Relaxed structures from a DFT study of Cl on C's site in SiC (P63mc)

They can include metastable forms and reference structures, such as a clean host or a free molecule. Learned potentials proposed many of the starting structures, and made any amorphous part.

A periodic cell (C47ClSi48, charge +1), relaxed in r2SCAN:
96
Lattice="0 0 10.0772 9.2335 5.3309 0 0 10.6619 0" pbc="T T T"
Si 0.001 1.777 1.737
C 1.6 2.7 1.882
C 0 5.324 1.891
C 3.084 5.335 1.885
C 6.162 5.334 1.892
C 1.541 7.989 1.886
C 4.611 7.997 1.885
C 7.638 8.03 1.882
C 0.002 10.595 1.882
C 3.073 10.664 1.891
C 6.152 10.666 1.885
C 4.625 13.329 1.885
C 7.694 13.32 1.885
Si 3.083 1.788 2.498
Si 1.552 4.44 2.498
Si 4.617 4.442 2.504
Si 3.078 7.107 2.493
Si 6.149 7.119 2.498
Si 1.532 9.761 2.497
Si 4.617 9.771 2.503
Si 7.68 9.773 2.498
Si 6.155 12.438 2.493
Si 9.232 12.438 2.504
Si 7.702 15.092 2.497
Cl 0.001 1.777 4.39
C 4.618 4.443 4.404
C 1.55 4.468 4.411
C -0.001 7.105 4.404
C 3.077 7.107 4.397
C 6.128 7.103 4.411
C 1.556 9.751 4.411
C 4.614 9.773 4.404
C 7.684 9.799 4.411
C 3.105 12.435 4.41
C 6.155 12.439 4.397
C 7.677 15.082 4.411
Si 0.001 5.345 5.045
Si 6.144 5.323 5.045
Si 3.107 5.358 5.042
Si 1.55 7.958 5.042
Si 4.579 8.006 5.042
Si 3.091 10.655 5.045
Si 6.129 10.69 5.042
Si 4.655 13.337 5.042
Si 7.684 13.288 5.042
Si 1.818 2.826 5.148
Si 7.415 8.158 5.149
Si 0 10.338 5.149
C 1.551 2.671 6.938
C 0.001 5.346 6.909
C 3.082 5.334 6.924
C 6.144 5.323 6.91
C 1.541 7.992 6.924
C 4.613 7.997 6.924
C 7.683 8.003 6.938
C 0.001 10.646 6.939
C 3.092 10.654 6.909
C 6.153 10.665 6.924
C 4.622 13.328 6.924
C 7.694 13.322 6.924
Si 0.001 3.588 7.549
Si 7.667 6.202 7.549
Si 3.11 3.571 7.596
Si 1.543 6.218 7.567
Si 4.618 6.221 7.567
Si 0.002 8.848 7.598
Si 3.078 8.884 7.568
Si 6.127 8.903 7.597
Si 1.571 11.532 7.55
Si 7.695 11.549 7.568
Si 4.619 11.553 7.567
Si 6.16 14.214 7.567
C 0.003 3.599 9.4
C 7.659 6.197 9.398
C 1.58 11.529 9.401
C 3.072 3.549 9.455
C 1.543 6.225 9.454
C 4.614 6.218 9.454
C 0.003 8.894 9.457
C 3.084 8.88 9.455
C 6.166 8.881 9.456
C 4.625 11.549 9.454
C 7.695 11.556 9.455
C 6.154 14.212 9.454
Si 0.001 0.066 10.06
Si 1.486 2.634 10.059
Si 4.611 2.663 10.074
Si 0.001 5.336 10.065
Si 3.074 5.326 10.074
Si 6.153 5.328 10.066
Si 1.538 8.003 10.075
Si 4.625 7.995 10.075
Si 7.753 7.963 10.059
Si 3.084 10.658 10.065
Si 6.162 10.656 10.075
Si 7.698 13.334 10.075

A periodic cell (C47ClSi48, atomic moments summing to 0.4 μB), relaxed in r2SCAN:
96
Lattice="0 0 10.0772 9.2335 5.3309 0 0 10.6619 0" pbc="T T T"
Si 0.022 5.323 0.009
Si 3.104 5.333 0.02
Si 6.172 5.322 0.009
Si 1.557 7.984 0.013
Si 4.632 7.996 0.013
Si 3.099 10.659 0.009
Si 6.17 10.655 0.012
Si 4.646 13.321 0.018
Si 7.718 13.313 0.013
C 1.575 2.667 1.878
C 0.025 5.318 1.891
C 3.102 5.328 1.907
C 6.173 5.322 1.891
C 1.558 7.987 1.9
C 4.635 7.994 1.901
C 7.7 7.997 1.872
C 0.02 10.639 1.871
C 3.094 10.665 1.891
C 6.174 10.656 1.9
C 4.642 13.325 1.905
C 7.715 13.317 1.901
Si 0.018 1.769 2.231
Si 4.64 4.439 2.539
Si 1.563 4.45 2.525
Si 0.02 7.093 2.532
Si 6.162 7.092 2.526
Si 1.57 9.761 2.524
Si 4.63 9.773 2.531
Si 7.716 9.779 2.525
Si 3.114 12.43 2.524
Si 7.701 15.09 2.525
Si 3.098 7.109 2.552
Si 6.179 12.428 2.551
Cl 0.028 1.774 4.415
C 4.644 4.441 4.432
C 1.582 4.465 4.424
C 0.024 7.064 4.411
C 3.093 7.114 4.439
C 6.13 7.072 4.4
C 1.606 9.751 4.396
C 4.606 9.789 4.411
C 7.725 9.816 4.397
C 3.134 12.437 4.423
C 6.183 12.42 4.439
C 7.668 15.072 4.4
Si 0.018 5.32 5.056
Si 6.179 5.326 5.054
Si 3.133 5.362 5.061
Si 1.532 7.977 5.079
Si 4.632 8.026 5.079
Si 6.151 10.636 5.08
Si 3.093 10.655 5.056
Si 4.687 13.331 5.059
Si 7.743 13.296 5.078
Si 1.85 2.826 5.163
Si 7.158 8.314 5.281
Si 0.022 10.015 5.279
C 0.019 5.321 6.943
C 3.103 5.324 6.945
C 6.178 5.325 6.941
C 3.094 10.655 6.943
C 4.641 13.326 6.942
C 1.577 2.669 6.959
C 1.58 7.962 6.964
C 4.604 7.98 6.964
C 7.725 7.985 6.998
C 0.022 10.665 6.997
C 6.162 10.689 6.965
C 7.691 13.298 6.963
Si 0.02 8.841 7.532
Si 6.143 8.896 7.529
Si 0.021 3.549 7.568
Si 3.13 3.564 7.581
Si 1.571 6.204 7.583
Si 4.633 6.221 7.578
Si 7.717 6.213 7.571
Si 3.09 8.866 7.586
Si 1.562 11.543 7.568
Si 7.7 11.543 7.585
Si 4.635 11.558 7.582
Si 6.183 14.201 7.578
C 0.023 3.546 9.458
C 3.114 3.558 9.468
C 1.562 6.204 9.474
C 4.638 6.216 9.471
C 7.708 6.209 9.461
C 0.021 8.854 9.453
C 3.092 8.884 9.477
C 6.155 8.89 9.452
C 1.56 11.548 9.459
C 7.716 11.535 9.476
C 4.631 11.551 9.473
C 6.18 14.208 9.47
Si 1.575 2.669 10.048
Si 7.688 8 10.039
Si 0.016 10.627 10.039

A periodic cell (C47ClSi48, charge +3), relaxed in HSE06:
96
Lattice="0 0 10.0772 9.2335 5.3309 0 0 10.6619 0" pbc="T T T"
Si 3.084 5.34 0.001
Si 1.546 7.987 0.002
Si 4.607 7.996 0.002
Si 6.152 10.671 0.002
Si 4.629 13.327 0.001
Si 7.69 13.318 0.002
C 1.556 2.675 1.856
C 4.619 2.668 1.888
C 0.001 5.327 1.894
C 3.082 5.33 1.888
C 6.159 5.332 1.893
C 1.538 7.993 1.888
C 4.616 7.999 1.888
C 7.678 8.006 1.858
C 0 10.642 1.857
C 3.075 10.663 1.894
C 6.153 10.661 1.889
C 7.697 13.324 1.888
Si -0.001 1.776 2.113
Si 4.617 4.442 2.514
Si 1.544 4.455 2.5
Si 0 7.106 2.514
Si 3.078 7.107 2.506
Si 6.14 7.104 2.499
Si 1.548 9.76 2.499
Si 4.615 9.773 2.514
Si 7.689 9.787 2.5
Si 3.092 12.436 2.499
Si 6.155 12.438 2.506
Si 7.685 15.091 2.499
Cl 0.001 1.777 4.405
C 4.626 4.447 4.412
C 1.554 4.465 4.409
C 0 7.097 4.412
C 3.078 7.107 4.401
C 6.13 7.107 4.408
C 1.552 9.749 4.408
C 4.607 9.778 4.412
C 7.681 9.796 4.409
C 3.105 12.439 4.408
C 6.155 12.438 4.401
C 7.682 15.081 4.408
Si 3.115 5.363 5.044
Si 1.551 7.949 5.044
Si 4.571 8.01 5.045
Si 6.121 10.694 5.045
Si 4.663 13.342 5.044
Si 7.684 13.279 5.045
Si 0.001 5.338 5.055
Si 6.151 5.327 5.055
Si 3.085 10.658 5.055
Si 1.858 2.849 5.167
Si 7.377 8.179 5.168
Si 0 10.293 5.168
C 1.553 2.673 6.949
C 0.001 5.334 6.927
C 3.085 5.335 6.926
C 6.154 5.329 6.926
C 1.542 7.989 6.926
C 4.611 7.998 6.926
C 7.682 8.004 6.949
C 0.001 10.646 6.949
C 3.082 10.66 6.927
C 6.151 10.666 6.926
C 4.625 13.329 6.926
C 7.694 13.32 6.926
Si 0.002 3.578 7.559
Si 3.122 3.578 7.589
Si 1.546 6.215 7.568
Si 4.62 6.225 7.568
Si 7.675 6.207 7.559
Si 0.002 8.836 7.589
Si 3.074 8.883 7.568
Si 6.116 8.909 7.59
Si 1.562 11.538 7.559
Si 7.692 11.546 7.568
Si 4.618 11.556 7.568
Si 6.163 14.213 7.568
C 0.002 3.555 9.441
C 7.696 6.219 9.441
C 1.542 11.55 9.441
C 3.098 3.565 9.457
C 1.543 6.215 9.456
C 4.623 6.224 9.456
C 0.003 8.864 9.457
C 3.075 8.886 9.456
C 6.14 8.896 9.458
C 7.695 11.546 9.456
C 4.616 11.554 9.456
C 6.163 14.217 9.456
Si 1.562 2.678 10.02
Si 7.674 8.008 10.021
Si 0.001 10.637 10.02
Si 0.001 5.335 10.074
Si 6.154 5.329 10.074
Si 3.082 10.66 10.074

A periodic cell (C47ClSi48, charge +2, net moment 1 μB), relaxed in HSE06:
96
Lattice="0 0 10.0772 9.2335 5.3309 0 0 10.6619 0" pbc="T T T"
C 1.558 2.671 1.857
C 0.003 5.324 1.884
C 3.084 5.327 1.882
C 6.159 5.326 1.885
C 1.54 7.99 1.884
C 4.619 7.995 1.882
C 7.681 8 1.859
C 0.002 10.636 1.861
C 3.081 10.658 1.884
C 6.157 10.657 1.881
C 4.62 13.326 1.881
C 7.698 13.319 1.884
Si 0.003 1.771 2.148
Si 4.619 4.437 2.511
Si 1.545 4.453 2.498
Si 0.002 7.102 2.512
Si 3.081 7.104 2.507
Si 6.142 7.098 2.501
Si 1.555 9.758 2.499
Si 4.62 9.769 2.512
Si 7.692 9.784 2.499
Si 3.095 12.43 2.497
Si 6.156 12.433 2.507
Si 7.684 15.087 2.502
C 4.627 4.442 4.406
C 1.552 4.465 4.402
C 0.004 7.096 4.407
C 3.082 7.098 4.399
C 6.128 7.092 4.401
Cl 9.232 7.1 4.408
C 1.572 9.739 4.399
C 4.614 9.773 4.407
C 7.689 9.809 4.398
C 3.109 12.43 4.401
C 6.153 12.438 4.399
C 7.676 15.076 4.403
Si 0.001 5.338 5.047
Si 6.152 5.321 5.048
Si 3.115 5.353 5.042
Si 1.555 7.95 5.043
Si 4.583 8.004 5.044
Si 3.091 10.651 5.046
Si 6.13 10.688 5.042
Si 4.659 13.338 5.041
Si 7.69 13.281 5.045
Si 1.868 2.849 5.165
Si 7.318 8.217 5.189
Si 0.01 10.224 5.187
C 1.552 2.668 6.946
C 0.002 5.329 6.923
C 3.084 5.33 6.924
C 6.159 5.325 6.924
C 1.547 7.985 6.925
C 4.614 7.99 6.925
C 3.082 10.654 6.922
C 6.153 10.665 6.925
C 4.624 13.323 6.923
C 7.694 13.317 6.926
C 7.687 7.995 6.957
C 0.003 10.644 6.956
Si 0.004 3.566 7.554
Si 3.117 3.57 7.574
Si 1.549 6.213 7.561
Si 4.619 6.221 7.56
Si 7.686 6.206 7.559
Si 0.004 8.836 7.576
Si 3.082 8.873 7.561
Si 6.123 8.901 7.574
Si 1.558 11.539 7.552
Si 7.69 11.547 7.56
Si 4.622 11.551 7.561
Si 6.163 14.205 7.56
C 0.005 3.551 9.439
C 4.625 6.218 9.45
C 7.696 6.211 9.443
C 1.544 11.546 9.437
C 4.616 11.55 9.45
C 3.098 3.56 9.451
C 1.545 6.211 9.45
C 0.005 8.861 9.457
C 3.077 8.883 9.451
C 6.144 8.89 9.456
C 7.698 11.54 9.451
C 6.165 14.211 9.451
Si 1.56 2.671 10.021
Si 7.68 8.001 10.022
Si 0.005 10.636 10.024
Si 0.005 5.331 10.068
Si 3.086 5.336 10.072
Si 6.154 5.323 10.069
Si 1.548 7.983 10.074
Si 4.61 7.992 10.071
Si 3.084 10.656 10.067
Si 6.153 10.666 10.071
Si 4.629 13.322 10.071
Si 7.694 13.313 10.073

A periodic cell (C47ClSi48, charge +1), relaxed in HSE06:
96
Lattice="0 0 10.0772 9.2335 5.3309 0 0 10.6619 0" pbc="T T T"
C 1.549 2.671 1.86
C 4.61 2.665 1.883
C 3.075 5.325 1.883
C 6.15 5.327 1.881
C 1.533 7.988 1.884
C 4.611 7.995 1.884
C 7.673 8.004 1.862
C 3.071 10.66 1.882
C 6.145 10.661 1.883
C 9.229 10.657 1.882
C 7.69 13.322 1.885
C 9.23 15.97 1.862
Si 9.226 7.103 2.188
Si 4.612 4.44 2.515
Si 7.676 4.431 2.507
Si 1.535 4.454 2.504
Si 3.073 7.103 2.517
Si 6.137 7.097 2.507
Si 1.547 9.756 2.506
Si 4.608 9.771 2.517
Si 7.684 9.788 2.506
Si 3.086 12.43 2.504
Si 6.148 12.436 2.517
Si 9.227 12.433 2.517
C 4.617 4.443 4.408
C 1.544 4.468 4.405
C 3.075 7.099 4.406
C 6.116 7.084 4.398
Cl 9.219 7.101 4.412
C 1.576 9.739 4.396
C 4.601 9.779 4.407
C 7.684 9.823 4.395
C 3.103 12.431 4.404
C 6.145 12.44 4.406
C 9.23 12.423 4.407
C 7.657 15.082 4.4
Si 6.144 5.324 5.045
Si 3.105 5.353 5.044
Si 1.542 7.959 5.048
Si 3.079 10.651 5.046
Si 6.125 10.681 5.049
Si 9.224 10.668 5.046
Si 4.648 13.339 5.044
Si 4.585 8.011 5.052
Si 7.69 13.29 5.051
Si 1.854 2.847 5.164
Si 7.239 8.259 5.22
Si 0.002 10.148 5.216
C 1.545 2.669 6.947
C 4.614 2.664 6.926
C 3.075 5.33 6.926
C 6.151 5.328 6.925
C 1.542 7.98 6.931
C 4.597 7.991 6.933
C 3.071 10.657 6.926
C 6.142 10.674 6.932
C 9.225 10.658 6.926
C 7.681 13.314 6.933
C 7.683 7.992 6.968
C 9.224 15.984 6.967
Si 3.104 3.569 7.569
Si 1.542 6.213 7.562
Si 4.607 6.226 7.558
Si 7.683 6.212 7.561
Si 3.07 8.87 7.561
Si 6.116 8.901 7.556
Si 9.229 8.888 7.554
Si 1.54 11.544 7.553
Si 4.613 11.556 7.562
Si 7.678 11.551 7.561
Si 6.157 14.204 7.558
Si 9.228 14.173 7.559
C 1.535 0.886 9.441
C 4.614 6.221 9.449
C 7.684 6.213 9.448
C 9.229 8.883 9.442
C 6.155 14.212 9.45
C 3.088 3.56 9.452
C 1.535 6.208 9.452
C 3.067 8.883 9.453
C 6.133 8.895 9.454
C 7.688 11.542 9.453
C 4.604 11.553 9.452
C 9.231 14.191 9.455
Si 1.548 2.671 10.027
Si 7.669 8.003 10.026
Si 9.226 15.967 10.026
Si 3.078 5.336 10.072
Si 6.145 5.324 10.068
Si 1.537 7.983 10.073
Si 4.603 7.996 10.073
Si 3.074 10.656 10.068
Si 6.143 10.666 10.073
Si 9.227 10.662 10.068
Si 4.621 13.325 10.072
Si 7.687 13.316 10.073

A periodic cell (C47ClSi48, net moment 1 μB), relaxed in HSE06:
96
Lattice="0 0 10.0772 9.2335 5.3309 0 0 10.6619 0" pbc="T T T"
C 1.582 2.69 1.869
C 3.078 5.331 1.887
C 6.15 5.327 1.884
Si 9.226 7.104 1.936
C 1.537 7.988 1.887
C 4.606 7.995 1.887
C 7.642 8.021 1.868
C 3.07 10.663 1.885
C 6.147 10.664 1.887
C 9.231 10.655 1.885
C 4.617 13.326 1.888
C 7.688 13.318 1.888
C 9.229 15.934 1.868
Si 1.541 4.447 2.509
Si 4.611 4.439 2.517
Si 3.073 7.105 2.52
Si 6.138 7.103 2.51
Si 1.539 9.759 2.51
Si 4.609 9.772 2.515
Si 7.683 9.781 2.51
Si 3.083 12.438 2.509
Si 6.15 12.435 2.52
Si 9.229 12.433 2.516
Si 7.683 15.091 2.51
C 4.615 4.441 4.411
C 1.545 4.465 4.412
C 3.073 7.104 4.413
C 6.114 7.081 4.4
Cl 9.219 7.1 4.435
C 1.577 9.741 4.4
C 4.599 9.779 4.405
C 7.688 9.825 4.398
C 3.102 12.433 4.411
C 6.148 12.435 4.413
C 9.23 12.423 4.407
C 7.655 15.081 4.403
Si 6.144 5.324 5.045
Si 3.102 5.352 5.044
Si 3.08 10.652 5.045
Si 9.226 10.668 5.045
Si 4.647 13.336 5.044
Si 1.535 7.967 5.052
Si 4.595 8.012 5.056
Si 6.128 10.669 5.054
Si 7.694 13.296 5.054
Si 1.805 2.818 5.15
Si 7.251 8.253 5.222
Si 0.002 10.181 5.21
C 1.55 2.672 6.949
C 4.616 2.664 6.926
C 3.077 5.331 6.926
C 6.148 5.326 6.924
C 1.544 7.977 6.934
C 4.592 7.989 6.937
C 3.074 10.656 6.924
C 6.141 10.679 6.936
C 9.226 10.661 6.924
C 7.678 13.312 6.935
C 7.683 7.994 6.977
C 9.226 15.98 6.974
Si 3.104 3.568 7.571
Si 1.542 6.212 7.565
Si 4.608 6.225 7.563
Si 7.682 6.211 7.564
Si 3.07 8.872 7.567
Si 6.117 8.9 7.552
Si 9.23 8.89 7.557
Si 1.542 11.543 7.556
Si 7.679 11.549 7.566
Si 4.612 11.556 7.566
Si 6.157 14.205 7.562
Si 9.228 14.174 7.557
C 3.086 3.558 9.446
C 7.671 6.205 9.44
C 6.134 8.894 9.444
C 9.229 8.897 9.435
C 1.547 11.54 9.434
C 9.231 14.193 9.445
C 1.537 6.212 9.456
C 4.611 6.22 9.455
C 3.069 8.883 9.459
C 7.689 11.543 9.458
C 4.609 11.551 9.456
C 6.154 14.209 9.455
Si 1.53 2.661 10.044
Si 7.685 7.994 10.04
Si 9.226 15.987 10.041
Si 3.074 5.33 10.076
Si 6.144 5.324 10.07
Si 1.533 7.99 10.076
Si 4.609 7.998 10.075
Si 3.075 10.659 10.07
Si 6.146 10.659 10.075
Si 9.23 10.661 10.069
Si 4.614 13.324 10.076
Si 7.692 13.32 10.076

A periodic cell (C47ClSi48, charge -1), relaxed in HSE06:
96
Lattice="0 0 10.0772 9.2335 5.3309 0 0 10.6619 0" pbc="T T T"
Si 3.073 5.319 0.004
Si 4.621 7.994 0.005
Si 6.161 10.651 0.005
Si 4.614 13.322 0.005
Si 0.001 1.771 1.785
C 1.604 2.698 1.896
C 0.001 5.314 1.887
C 3.085 5.333 1.892
C 6.157 5.334 1.889
C 1.542 7.987 1.888
C 4.608 7.996 1.894
C 7.633 8.029 1.895
C 0.003 10.588 1.883
C 3.078 10.666 1.888
C 6.152 10.665 1.893
C 4.628 13.326 1.895
C 7.696 13.318 1.888
Si 3.087 1.784 2.514
Si 1.552 4.439 2.514
Si 4.618 4.441 2.519
Si 0.001 7.098 2.511
Si 3.072 7.106 2.52
Si 6.145 7.114 2.513
Si 1.539 9.762 2.515
Si 4.615 9.772 2.518
Si 7.681 9.772 2.514
Si 6.164 12.438 2.52
Si 7.697 15.095 2.515
C 4.617 4.441 4.414
C 7.638 4.433 4.392
C 1.553 4.469 4.419
C 0.003 7.066 4.389
C 3.07 7.102 4.418
C 6.128 7.103 4.419
Cl 9.228 7.115 4.425
C 1.601 9.757 4.388
C 4.617 9.774 4.414
C 7.684 9.803 4.42
C 3.107 12.433 4.42
C 6.168 12.438 4.417
Si 0.002 5.339 5.047
Si 6.15 5.321 5.045
Si 3.103 5.355 5.05
Si 4.578 8.004 5.05
Si 3.084 10.649 5.045
Si 6.137 10.689 5.05
Si 4.66 13.335 5.049
Si 1.797 2.813 5.147
Si 1.497 7.992 5.075
Si 7.744 13.324 5.078
Si 7.429 8.153 5.151
Si 0.004 10 5.282
C 1.556 2.675 6.948
C 0.001 5.339 6.919
C 3.085 5.324 6.932
C 6.149 5.321 6.919
C 4.615 7.994 6.931
C 3.083 10.651 6.92
C 6.148 10.659 6.933
C 4.622 13.322 6.932
C 9.23 5.348 6.99
C 1.573 7.963 6.957
C 7.675 8.006 6.95
C 7.662 13.296 6.961
Si 0.001 8.846 7.529
Si 0.002 3.576 7.552
Si 3.106 3.563 7.589
Si 1.554 6.21 7.578
Si 4.616 6.22 7.565
Si 7.682 6.207 7.558
Si 3.081 8.87 7.575
Si 6.127 8.896 7.59
Si 1.551 11.538 7.557
Si 4.616 11.548 7.568
Si 7.685 11.546 7.576
Si 6.159 14.201 7.574
C 0.001 3.587 9.407
C 7.656 6.193 9.415
C 0.005 8.868 9.442
C 1.579 11.525 9.418
C 3.08 3.546 9.457
C 1.54 6.209 9.465
C 4.611 6.217 9.457
C 3.084 8.88 9.465
C 6.157 8.881 9.458
C 4.625 11.547 9.458
C 7.695 11.542 9.464
C 6.154 14.211 9.464
Si 0 0.035 10.056
Si 1.481 2.625 10.073
Si 0 5.325 10.07
Si 6.149 5.326 10.07
Si 1.531 7.997 10.076
Si 7.755 7.955 10.073
Si 3.087 10.657 10.071
Si 7.707 13.329 10.075

A periodic cell (C47ClSi48, charge +2, net moment 1 μB), relaxed in HSE06:
96
Lattice="0 0 10.0772 9.2335 5.3309 0 0 10.6619 0" pbc="T T T"
Si 3.083 5.341 0
Si 6.154 10.676 0.001
Si 7.693 13.324 0
C 1.554 2.676 1.856
C 4.617 2.67 1.886
C 0 5.331 1.887
C 3.079 5.333 1.886
C 6.153 5.335 1.882
C 1.54 7.997 1.886
C 4.617 8.001 1.884
C 7.678 8.008 1.858
C 0.002 10.643 1.861
C 3.082 10.667 1.882
C 6.154 10.667 1.888
C 7.697 13.33 1.887
Si 9.232 7.108 2.147
Si 4.616 4.445 2.512
Si 7.68 4.439 2.504
Si 1.541 4.457 2.499
Si 0.001 7.11 2.513
Si 3.078 7.11 2.511
Si 6.14 7.105 2.498
Si 1.556 9.767 2.503
Si 4.617 9.776 2.514
Si 7.689 9.79 2.499
Si 3.091 12.437 2.498
Si 6.157 12.445 2.512
C 4.622 4.447 4.407
C 7.657 4.424 4.395
C 1.554 4.471 4.404
C 0.001 7.092 4.403
C 3.08 7.103 4.403
C 6.132 7.111 4.403
Cl 9.232 7.104 4.409
C 1.582 9.75 4.391
C 4.613 9.78 4.41
C 7.681 9.807 4.404
C 3.103 12.442 4.403
C 6.157 12.44 4.404
Si 0.002 5.344 5.05
Si 6.15 5.328 5.044
Si 3.113 5.361 5.044
Si 4.574 8.011 5.042
Si 3.084 10.658 5.045
Si 6.125 10.697 5.045
Si 4.661 13.343 5.043
Si 1.54 7.965 5.05
Si 7.699 13.298 5.053
Si 1.846 2.847 5.157
Si 7.385 8.183 5.158
Si 0.005 10.099 5.241
C 1.552 2.676 6.944
C 4.625 2.67 6.925
C 0.002 5.337 6.925
C 3.086 5.336 6.927
C 6.158 5.335 6.92
C 1.553 7.984 6.935
C 4.612 8.002 6.923
C 7.681 8.01 6.944
C 3.077 10.663 6.922
C 6.151 10.671 6.928
C 7.684 13.319 6.938
C 9.231 5.336 6.978
Si 0.003 3.577 7.554
Si 3.117 3.576 7.577
Si 1.549 6.219 7.567
Si 4.621 6.229 7.56
Si 7.681 6.216 7.562
Si 0.003 8.846 7.568
Si 3.075 8.883 7.564
Si 6.119 8.91 7.578
Si 1.553 11.544 7.559
Si 4.615 11.558 7.561
Si 7.691 11.554 7.566
Si 6.163 14.217 7.564
C 0.001 3.554 9.439
C 4.617 6.228 9.45
C 7.692 6.223 9.447
C 1.544 11.552 9.444
C 3.096 3.565 9.452
C 6.162 3.559 9.454
C 1.542 6.213 9.456
C 0.005 8.863 9.459
C 3.077 8.89 9.454
C 6.141 8.901 9.453
C 7.696 11.548 9.455
C 4.62 11.56 9.451
Si 1.559 2.676 10.022
Si 7.674 8.01 10.023
Si 0 10.639 10.024
Si 0.001 5.334 10.071
Si 6.149 5.333 10.068
Si 1.546 7.989 10.076
Si 4.608 8 10.075
Si 3.086 10.665 10.068
Si 4.629 13.332 10.076

A periodic cell (C47ClSi48, charge +1, net moment 2 μB), relaxed in HSE06:
96
Lattice="0 0 10.0772 9.2335 5.3309 0 0 10.6619 0" pbc="T T T"
Si 0.001 1.777 1.897
C 1.589 2.693 1.862
C 0.003 5.327 1.883
C 3.084 5.334 1.881
C 6.16 5.332 1.884
C 1.542 7.99 1.882
C 4.613 7.998 1.882
C 7.649 8.024 1.862
C 0.003 10.607 1.862
C 3.076 10.664 1.883
C 6.153 10.666 1.881
C 4.624 13.329 1.881
C 7.695 13.321 1.883
Si 1.549 4.45 2.499
Si 4.618 4.442 2.508
Si 0.001 7.106 2.508
Si 3.079 7.107 2.505
Si 6.145 7.109 2.5
Si 1.544 9.761 2.499
Si 4.616 9.774 2.508
Si 7.687 9.783 2.499
Si 3.09 12.442 2.499
Si 6.156 12.438 2.505
Si 7.692 15.093 2.5
C 4.623 4.445 4.404
C 1.55 4.469 4.405
C 0.002 7.101 4.404
C 3.079 7.106 4.401
C 6.125 7.096 4.401
Cl 9.228 7.104 4.419
C 1.569 9.746 4.401
C 4.611 9.777 4.403
C 7.689 9.815 4.399
C 3.108 12.434 4.404
C 6.154 12.44 4.401
C 7.674 15.083 4.403
Si 0.001 5.342 5.043
Si 6.149 5.326 5.043
Si 3.11 5.354 5.039
Si 1.549 7.961 5.041
Si 4.588 8.009 5.043
Si 3.089 10.655 5.043
Si 6.131 10.684 5.042
Si 4.653 13.341 5.039
Si 7.691 13.292 5.042
Si 1.837 2.836 5.157
Si 7.342 8.207 5.18
Si 0.007 10.272 5.172
C 1.553 2.672 6.947
C 0.001 5.335 6.917
C 3.084 5.336 6.921
C 6.153 5.328 6.917
C 1.545 7.986 6.922
C 4.606 7.996 6.924
C 3.083 10.659 6.917
C 6.15 10.672 6.923
C 4.625 13.328 6.921
C 7.691 13.318 6.923
C 7.683 8.001 6.956
C 0 10.646 6.953
Si 0.002 3.571 7.553
Si 3.114 3.573 7.571
Si 1.547 6.216 7.561
Si 4.617 6.227 7.559
Si 7.681 6.21 7.555
Si 0.002 8.843 7.57
Si 3.076 8.879 7.561
Si 6.122 8.905 7.568
Si 1.556 11.541 7.552
Si 7.69 11.55 7.56
Si 4.62 11.557 7.561
Si 6.164 14.21 7.559
C 0.003 3.571 9.427
C 3.094 3.562 9.442
C 1.544 6.217 9.45
C 4.619 6.223 9.45
C 7.68 6.21 9.428
C 0.004 8.868 9.444
C 6.143 8.895 9.443
C 1.555 11.542 9.427
C 6.161 14.213 9.449
C 3.077 8.885 9.451
C 7.695 11.548 9.451
C 4.618 11.554 9.45
Si 1.54 2.665 10.034
Si 7.694 7.997 10.033
Si 0.001 10.661 10.034
Si 0.003 5.335 10.065
Si 3.082 5.333 10.07
Si 6.153 5.328 10.065
Si 1.542 7.992 10.071
Si 4.615 7.999 10.071
Si 3.083 10.66 10.065
Si 6.154 10.664 10.071
Si 4.622 13.328 10.07
Si 7.697 13.323 10.071

A periodic cell (C47ClSi48, charge +3), relaxed in DD-RSH-CAM:
96
Lattice="0 0 10.0772 9.2335 5.3309 0 0 10.6619 0" pbc="T T T"
Si 3.084 5.341 0.001
Si 1.546 7.987 0.001
Si 4.607 7.996 0.001
Si 6.152 10.671 0.002
Si 4.629 13.327 0.001
Si 7.69 13.318 0.001
C 1.556 2.675 1.856
C 4.619 2.667 1.888
C 0.001 5.327 1.894
C 3.081 5.33 1.888
C 6.158 5.331 1.893
C 1.538 7.993 1.888
C 4.616 7.999 1.888
C 7.678 8.006 1.857
C 0 10.642 1.857
C 3.076 10.663 1.894
C 6.153 10.661 1.889
C 7.697 13.324 1.888
Si -0.001 1.776 2.115
Si 4.616 4.441 2.514
Si 1.544 4.455 2.5
Si -0.001 7.106 2.514
Si 3.077 7.107 2.506
Si 6.14 7.104 2.499
Si 1.547 9.761 2.499
Si 4.615 9.773 2.514
Si 7.689 9.787 2.5
Si 3.091 12.436 2.499
Si 6.155 12.438 2.507
Si 7.685 15.092 2.499
Cl 0.002 1.777 4.405
C 4.626 4.447 4.412
C 1.553 4.465 4.408
C 0 7.097 4.412
C 3.078 7.107 4.401
C 6.13 7.106 4.407
C 1.552 9.75 4.407
C 4.607 9.778 4.412
C 7.681 9.796 4.408
C 3.105 12.439 4.408
C 6.155 12.438 4.402
C 7.681 15.081 4.407
Si 3.115 5.363 5.044
Si 1.551 7.949 5.044
Si 4.572 8.01 5.045
Si 6.121 10.694 5.045
Si 4.663 13.341 5.044
Si 7.685 13.28 5.045
Si 0.001 5.337 5.056
Si 6.151 5.327 5.055
Si 3.085 10.658 5.056
Si 1.857 2.848 5.167
Si 7.378 8.178 5.167
Si 0 10.295 5.167
C 1.553 2.672 6.949
C 0.001 5.334 6.927
C 3.085 5.335 6.926
C 6.154 5.328 6.927
C 1.542 7.989 6.926
C 4.611 7.998 6.926
C 7.683 8.003 6.949
C 0.001 10.646 6.949
C 3.082 10.66 6.927
C 6.151 10.666 6.927
C 4.625 13.329 6.926
C 7.694 13.32 6.926
Si 0.002 3.579 7.558
Si 3.122 3.578 7.589
Si 1.546 6.216 7.568
Si 4.62 6.225 7.568
Si 7.675 6.207 7.558
Si 0.002 8.837 7.589
Si 3.075 8.883 7.568
Si 6.116 8.909 7.59
Si 1.562 11.538 7.558
Si 7.692 11.547 7.568
Si 4.618 11.556 7.568
Si 6.163 14.213 7.568
C 0.002 3.555 9.44
C 7.696 6.219 9.44
C 1.542 11.55 9.44
C 3.099 3.565 9.457
C 1.543 6.215 9.456
C 4.623 6.223 9.456
C 0.003 8.864 9.458
C 3.075 8.886 9.456
C 6.14 8.896 9.458
C 7.696 11.546 9.456
C 4.616 11.554 9.456
C 6.163 14.217 9.456
Si 1.561 2.678 10.019
Si 7.675 8.008 10.02
Si 0.001 10.637 10.019
Si 0.001 5.335 10.074
Si 6.154 5.329 10.074
Si 3.082 10.66 10.074
